Relaxed structures: amorphous Co44B31Fe25

A learned potential made each cell by melting and quenching, and DFT then relaxed it at 0 K.

A cell of the glass, with its volume free (B31Co43Fe25), relaxed in r2SCAN:
99
Lattice="9.7258 0 0 0 9.7258 0 0 0 9.7258" pbc="T T T"
Fe 0.917 5.528 0.273
Co 6.039 0.344 0.442
Fe 3.741 1.396 0.448
Fe 0.589 2.327 0.414
Fe 7.781 2.386 0.4
Co 8.191 6.362 0.392
Fe 3.156 7.522 0.464
Co 1.417 9.446 0.629
Co 5.745 7.09 0.809
Co 8.549 0.287 0.975
Co 2.489 3.563 1.05
B 9.134 8.07 1.109
B 1.068 7.482 1.194
Co 5.596 2.819 1.431
Fe 8.921 4.24 1.42
Fe 4.535 5.079 1.494
B 0.621 0.982 2.036
Fe 2.366 5.94 2.041
Co 7.393 8.079 2.085
Co 4.62 8.94 2.061
B 4.813 1.221 2.208
B 7.262 3.483 2.281
Co 6.909 5.423 2.262
Co 2.626 0.872 2.437
B 0.846 4.685 2.457
B 3.996 7.006 2.506
Co 9.6 6.552 2.594
Co 6.706 0.58 2.74
Co 8.697 2.026 2.699
Co 2.232 8.126 2.742
Co 1.184 2.792 3.026
Co 9.696 9.037 2.957
Co 3.898 2.903 3.139
B 2.474 4.276 3.134
B 5.578 4.147 3.176
B 7.626 6.596 3.598
Co 5.569 7.101 3.617
B 0.775 0.956 3.882
Co 8.755 4.407 3.896
B 3.944 8.4 3.909
B 5.671 9.036 3.876
Fe 6.634 2.522 3.976
Co 4.004 5.223 4.006
Co 4.409 0.776 4.09
B 2.372 1.706 4.331
B 0.907 7.576 4.289
Fe 1.28 5.521 4.406
Co 7.429 8.462 4.477
Co 8.526 0.744 4.66
Co 6.484 5.195 4.75
Fe 2.221 9.311 4.763
B 9.561 8.737 5.021
Co 0.089 2.552 5.138
Co 8.857 6.653 5.109
Co 2.397 3.563 5.186
Co 2.891 7.058 5.319
Fe 4.906 3.179 5.517
B 4.923 6.372 5.468
Fe 6.38 0.782 5.667
Fe 4.844 8.686 5.8
Co 3.293 1.367 6.089
B 7.94 5.123 6.056
Fe 7.579 3.047 6.163
Fe 0.815 0.532 6.38
Fe 0.103 4.525 6.362
B 1.866 5.547 6.467
B 8.508 1.156 6.568
Co 3.81 5.02 6.628
Fe 0.842 7.654 6.567
B 1.517 2.611 6.713
Co 8.316 8.812 6.712
Co 6.333 7.107 6.805
B 4.192 7.059 6.989
B 3.313 3.024 7.141
Co 2.943 8.874 7.106
Fe 6.268 4.729 7.282
B 6.295 9.144 7.28
Co 8.456 6.413 7.564
Co 9.465 2.461 7.75
Fe 4.724 0.992 7.89
B 0.648 5.82 7.869
Fe 7.201 1.067 8.135
Co 2.494 6.598 8.106
B 7.255 3.127 8.236
Co 1.837 4.09 8.179
B 1.468 9.128 8.308
Fe 2.15 1.486 8.369
Co 9.416 0.272 8.546
Fe 4.884 8.355 8.585
Co 8.888 4.408 8.737
Fe 4.709 5.89 8.738
B 6.73 6.428 8.718
Co 4.182 3.531 8.936
Fe 0.232 7.648 8.984
Co 7.406 8.388 8.984
B 3.112 9.42 9.059
B 5.837 2.384 9.175
Co 6.572 4.513 9.674
B 2.982 5.227 9.677

A cell of the glass, with its volume free (B31Co45Fe25), relaxed in r2SCAN:
101
Lattice="9.8074 0 0 0 9.8074 0 0 0 9.8074" pbc="T T T"
B 8.127 3.23 0.087
Fe 7.398 0.847 0.23
Co 0.712 3.25 0.527
B 9.208 1.789 0.571
Co 3.111 0.251 0.679
Co 1.313 5.706 0.652
Fe 6.397 8.181 0.725
Co 4.818 2.229 0.829
Co 6.266 4.146 0.922
Co 3.301 4.383 0.878
Co 8.628 5.008 1.102
B 0.506 7.607 1.185
B 1.245 1.288 1.336
B 6.873 6.162 1.259
B 1.302 9.231 1.307
Co 4.827 6.224 1.62
Co 2.604 7.652 1.792
Co 5.56 0.22 1.934
Co 9.295 0.242 1.868
B 4.473 8.427 1.945
Fe 8.379 7.539 1.966
Co 2.603 2.571 2.139
Co 8.001 2.618 2.067
B 1.264 4.242 2.19
B 7.415 9.452 2.201
B 6.149 2.829 2.696
Co 4.565 4.036 2.745
Fe 0.247 6.029 2.761
B 9.256 4.074 2.859
Co 2.323 0.21 2.987
Co 0.403 2.25 2.975
Fe 7.167 5.109 3.109
Fe 6.268 7.651 3.128
B 4.129 7.338 3.239
Co 0.629 8.212 3.227
Fe 4.381 1.716 3.312
Fe 2.712 5.61 3.271
B 8.731 1.227 3.765
Co 6.689 1.22 3.911
Co 8.349 9.128 3.994
Co 4.661 9.272 4.123
Co 1.05 4.168 4.271
B 9.047 5.119 4.313
Co 4.903 5.787 4.308
Co 2.661 7.984 4.405
Fe 8.149 3.219 4.517
Fe 2.266 2.179 4.562
Co 5.777 3.583 4.732
B 6.591 8.954 4.689
Fe 0.703 0.228 4.765
Co 8.129 6.772 4.786
B 2.889 0.139 5.049
Co 0.848 6.459 5.133
B 9.63 8.169 5.318
Co 3.446 3.977 5.417
B 6.767 5.282 5.352
Co 4.311 1.583 5.723
Co 0.207 2.313 5.725
B 6.426 2.127 5.827
Fe 5.759 7.379 5.768
Co 8.097 1.108 5.919
B 1.75 4.861 6.06
Fe 3.263 6.403 6.119
Fe 5.978 0.152 6.299
Co 9.393 4.711 6.26
Fe 1.609 8.354 6.531
Fe 7.837 8.507 6.452
Fe 3.937 8.9 6.618
B 5.205 3.098 6.695
Fe 2.144 1.061 6.873
Co 7.248 3.711 6.887
Co 5.164 5.191 6.855
Co 7.368 6.079 7.179
Co 9.761 9.802 7.157
B 3.532 2.718 7.271
Co 9.452 7.17 7.305
B 3.04 4.491 7.438
Fe 1.292 3.285 7.517
B 4.753 7.151 7.639
Co 1.485 5.907 7.805
B 7.804 0.26 7.867
B 2.945 7.581 7.919
Co 6.43 1.727 8.078
Co 4.236 0.897 8.236
Fe 8.962 2.184 8.173
Co 6.197 8.702 8.264
B 2.665 9.416 8.335
Co 9.261 4.702 8.636
Fe 5 3.693 8.717
B 7.202 4.508 8.884
Fe 3.536 5.921 8.976
B 1.947 4.404 9.086
Co 5.789 6.109 9.144
Fe 0.905 0.729 9.181
Fe 2.775 2.415 9.312
Co 7.942 6.74 9.329
B 0.067 6.76 9.34
Co 1.559 8.092 9.326
Co 8.825 8.867 9.256
Fe 4.201 8.21 9.532
B 5.356 0.328 9.759

A cell of the glass, with its volume free (B31Co43Fe25), relaxed in r2SCAN:
99
Lattice="9.7334 0 0 0 9.7334 0 0 0 9.7334" pbc="T T T"
B 0.766 6.422 0.111
Co 2.686 7.767 0.407
Co 7.892 9.291 0.432
Co 0.489 8.555 0.47
B 6.77 2.737 0.569
Fe 8.505 6.885 0.632
Fe 6.014 7.262 0.631
B 5.9 9.402 0.715
Co 2.375 0.505 0.786
Co 2.544 5.388 0.822
Co 3.081 2.938 0.952
Fe 8.799 3.01 1.035
Fe 7.194 4.838 1.009
B 9.55 5.115 0.995
B 4.768 5.084 1.065
B 1.15 2.198 1.176
B 4.387 8.638 1.259
Co 4.651 1.022 1.587
Fe 0.066 0.557 1.927
Fe 7.303 1.206 1.951
Co 5.575 3.151 2.117
Co 0.939 6.621 2.159
Co 3.936 6.778 2.192
B 1.53 8.675 2.219
Fe 1.124 4.084 2.319
B 7.246 6.902 2.267
Co 3.592 4.251 2.682
Fe 8.817 8.265 2.703
Fe 6 8.698 2.73
Co 8.591 5.4 2.838
Fe 2.359 1.739 2.906
Co 5.843 5.543 2.864
Co 3.369 9.163 2.935
Co 9.598 2.4 3.24
B 1.746 5.373 3.728
Co 5.855 1.223 3.822
Fe 7.319 3.354 3.805
Co 2.26 7.275 3.984
Fe 0.936 9.337 4.181
Co 8.242 0.721 4.284
Co 7.26 7.086 4.295
Fe 4.816 7.47 4.449
Co 3.811 5.4 4.508
B 4.713 9.446 4.515
Fe 2.334 3.454 4.656
Fe 0.055 4.254 4.733
B 8.064 5.37 4.785
Fe 9.711 6.791 4.773
B 8.614 8.546 4.788
Fe 4.79 3.041 4.908
B 3.013 8.844 4.943
Co 3.31 1.122 5.011
Fe 6.015 5.077 5.209
Co 0.821 1.746 5.338
B 8.668 2.494 5.252
Fe 6.659 9.05 5.615
B 5.2 0.861 5.732
Co 1.85 5.56 5.757
B 1.953 0.116 6.141
Co 6.772 2.032 6.116
B 6.024 7.032 6.062
Co 1.848 7.818 6.406
Co 9.58 9.309 6.394
B 2.527 2.266 6.498
Fe 8.129 4.18 6.482
Fe 3.985 6.561 6.543
Co 4.087 9.042 6.602
Co 7.956 6.752 6.747
B 0.106 5.782 6.758
Fe 3.589 4.146 6.901
B 5.704 3.47 7.006
Co 8.894 1.875 7.133
Co 0.95 3.733 7.104
B 1.087 1.303 7.281
Co 4.497 1.808 7.311
B 5.756 0.207 7.43
Co 5.929 5.395 7.462
Co 5.883 7.83 7.88
Co 7.685 9.659 7.852
Fe 1.828 6.001 8.12
B 3.34 7.769 8.128
Co 0.001 7.616 8.163
Fe 1.925 9.335 8.256
Co 2.439 2.224 8.484
B 9.15 3.171 8.533
Co 7.17 3.468 8.524
Co 9.076 5.229 8.57
B 7.73 7.82 8.677
B 7.254 6.112 8.785
B 2.82 4.227 8.865
Co 4.08 6.014 8.932
B 8.001 1.675 9.103
Co 4.812 3.529 9.067
Co 4.336 9.342 9.095
Fe 0.261 1.188 9.236
Co 6.06 1.259 9.221
B 4.021 1.581 9.429
B 5.82 5.28 9.393
Co 0.997 3.786 9.604

A cell of the glass, with its volume free (B31Co45Fe25), relaxed in r2SCAN:
101
Lattice="9.8371 0 0 0 9.8371 0 0 0 9.8371" pbc="T T T"
Co 8.507 9.739 0
B 4.838 7.989 0.09
B 8.395 1.961 0.348
Co 4.597 2.074 0.323
B 7.155 4.563 0.518
Co 2.805 4.026 0.558
B 4.13 9.804 0.618
Co 0.813 9.658 0.715
Fe 3.622 6.316 1.123
Co 6.049 0.044 1.25
Fe 8.318 6.214 1.165
Co 1.976 1.919 1.378
Fe 5.19 4.436 1.36
B 2.61 9.807 1.427
Fe 6.796 2.482 1.508
Fe 9.129 3.701 1.547
Co 0.988 5.563 1.544
B 7.552 8.424 1.543
Co 5.972 7.213 1.672
Fe 1.709 7.876 1.909
B 3.749 2.918 2.023
Co 9.205 1.251 2.141
B 1.79 3.721 2.23
Co 3.953 8.423 2.159
Fe 9.37 8.477 2.322
Co 4.028 0.974 2.492
B 0.784 2.427 2.89
Fe 7.1 4.574 2.875
B 6.007 1.1 3.022
Fe 3.413 4.763 2.974
B 9.139 5.445 2.982
B 2.763 6.643 3.13
Co 1.547 0.357 3.195
Fe 7.517 6.944 3.336
Co 7.387 9.43 3.317
Co 5.183 2.947 3.525
Fe 4.84 6.768 3.651
Co 0.775 6.67 3.834
Fe 2.655 2.531 3.858
Co 0.777 4.29 3.854
B 9.301 0.112 3.953
Co 7.568 2.109 3.963
B 8.752 3.724 3.988
Co 5.214 9.283 4.03
B 0.782 8.652 4.121
Co 2.795 8.227 4.43
Co 0.121 1.974 4.698
B 5.775 1.4 4.798
B 3.851 3.976 4.817
Co 5.542 4.953 4.926
B 7.276 3.873 4.985
Fe 8.833 8.064 4.977
Fe 3.303 0.651 5.077
Co 8.643 5.535 5.05
Co 2.864 5.751 5.085
Co 6.544 7.705 5.454
Fe 7.729 0.314 5.628
B 0.821 5.41 5.595
B 4.731 6.642 5.778
B 4.45 8.403 5.752
Co 0.459 0.011 5.853
Co 4.525 2.562 5.954
Fe 2.118 3.615 5.952
Fe 1.096 7.536 6.042
Fe 9.252 3.534 6.317
Co 5.402 0.234 6.404
Co 6.917 2.467 6.606
B 8.047 6.736 6.607
Fe 6.993 4.897 6.892
B 1.933 5.511 6.975
Fe 4.412 4.996 7.116
Co 3.256 7.076 7.092
Fe 2.822 9.261 7.066
Fe 1.581 1.71 7.181
B 3.766 1.213 7.32
Co 9.831 6.005 7.446
Co 8.49 8.432 7.483
Fe 8.805 1.273 7.564
Fe 5.593 7.674 7.585
B 6.931 9.665 7.774
B 5.244 2.008 7.86
B 1.423 7.534 8.068
Co 3.519 3.101 8.184
Co 0.982 3.888 8.201
Co 0.716 9.406 8.212
Co 7.912 6.148 8.674
Co 5.002 9.765 8.731
Co 5.953 3.717 8.789
Co 8.43 3.624 8.949
B 3.999 6.67 8.86
Co 6.828 1.455 9.026
Co 2.075 5.857 8.986
Co 2.708 0.782 9.142
B 4.154 4.846 9.241
B 2.046 2.611 9.326
Co 0.294 1.792 9.363
Co 5.762 6.029 9.446
Fe 6.958 8.149 9.449
B 9.791 5.3 9.515
Co 2.805 8.262 9.487
Co 0.145 7.438 9.681
